Relaxed point defects in Ag3SnGe4P6 (I-42m)

Each is one defect in a periodic cell, named by the atoms that it adds and removes. Nearby atoms may have rearranged, and its site needn't be the most stable one. Unless it was free, the lattice is the bulk crystal's, which may come from another functional.

One Ag vacancy (Ag17Ge24P36Sn6), relaxed in r2SCAN:
83
Lattice="-10.5926 0 0 0 10.5926 0 15.8889 -15.8889 -15.4738" pbc="T T T"
Ge 10.607 -13.212 -15.46
Ag 15.583 -13.827 -15.318
Ag 5.676 -7.257 -15.334
P 9.029 -14.487 -14.32
P 6.702 -12.151 -14.288
P 14.501 -9.06 -14.304
P 12.132 -6.771 -14.265
P 11.934 -11.918 -14.004
P 9.255 -9.283 -14.001
Ag 5.179 -5.25 -13.489
Ge 7.55 -7.635 -13.272
Ge 3.042 -13.542 -13.23
Sn 10.59 -5.287 -12.966
Sn 5.302 -10.601 -12.916
Ge 8.285 -12.907 -12.603
Ge 2.333 -8.352 -12.585
Ag 10.615 -10.58 -12.326
P 3.968 -6.662 -11.8
P 6.61 -3.976 -11.829
P 9.135 -6.81 -11.606
P 1.466 -3.801 -11.583
P 6.838 -9.191 -11.538
P 3.772 -1.399 -11.511
Ag 8.563 -0.242 -10.457
Ag 2.031 -10.375 -10.409
Ge 7.879 -5.29 -10.351
Ge 5.316 -7.887 -10.32
Ge 2.711 -5.331 -10.331
Ge 5.29 -2.732 -10.324
Ag 10.365 -8.56 -10.23
Ag 0.214 -2.039 -10.237
P 3.786 -9.124 -9.06
P 1.394 -6.835 -9.111
P 9.185 -3.768 -9.127
P 6.819 -1.479 -9.075
P 6.649 -6.623 -8.851
P 3.952 -3.987 -8.847
Ag -0.012 0 -8.329
Ge -2.249 -8.262 -8.089
Ge 2.254 -2.336 -8.099
Sn -0.004 -5.291 -7.73
Sn 5.306 -0.007 -7.738
Ge 2.958 -7.551 -7.388
Ge -2.962 -3.049 -7.394
Ag 5.319 -5.292 -7.161
P -1.319 -1.345 -6.634
P 1.319 1.342 -6.64
P 1.536 -3.878 -6.354
P 3.823 -1.52 -6.42
P -3.816 1.512 -6.408
P -1.543 3.891 -6.36
Ag 3.268 5.053 -5.291
Ag -3.27 -5.084 -5.23
Ge 2.587 0.018 -5.163
Ag 5.054 -3.27 -5.053
Ge 0.027 -2.554 -5.129
Ge -2.568 -0.017 -5.148
Ge -0.028 2.575 -5.15
Ag -5.061 3.256 -5.036
P -3.917 -1.529 -3.964
P -1.512 -3.81 -3.898
P 3.891 1.534 -3.948
P 1.513 3.834 -3.922
P 1.362 -1.293 -3.645
P -1.297 1.287 -3.65
Ag -5.357 5.301 -3.155
Ge -7.519 -2.934 -2.891
Ge -3.026 2.921 -2.934
Sn 0.006 5.305 -2.577
Sn -5.323 -0.016 -2.542
Ge 2.282 2.237 -2.252
Ge -2.385 -2.267 -2.228
Ag 0.351 0.196 -1.835
P -6.634 3.912 -1.484
P -3.998 6.611 -1.489
P -1.476 3.784 -1.268
P -3.744 1.377 -1.197
P -9.109 6.814 -1.245
P -6.868 9.212 -1.133
Ag -1.925 10.263 -0.252
Ge -7.869 5.261 -0.011
Ge -2.72 5.308 -0.016
Ge -5.317 7.875 -0.014
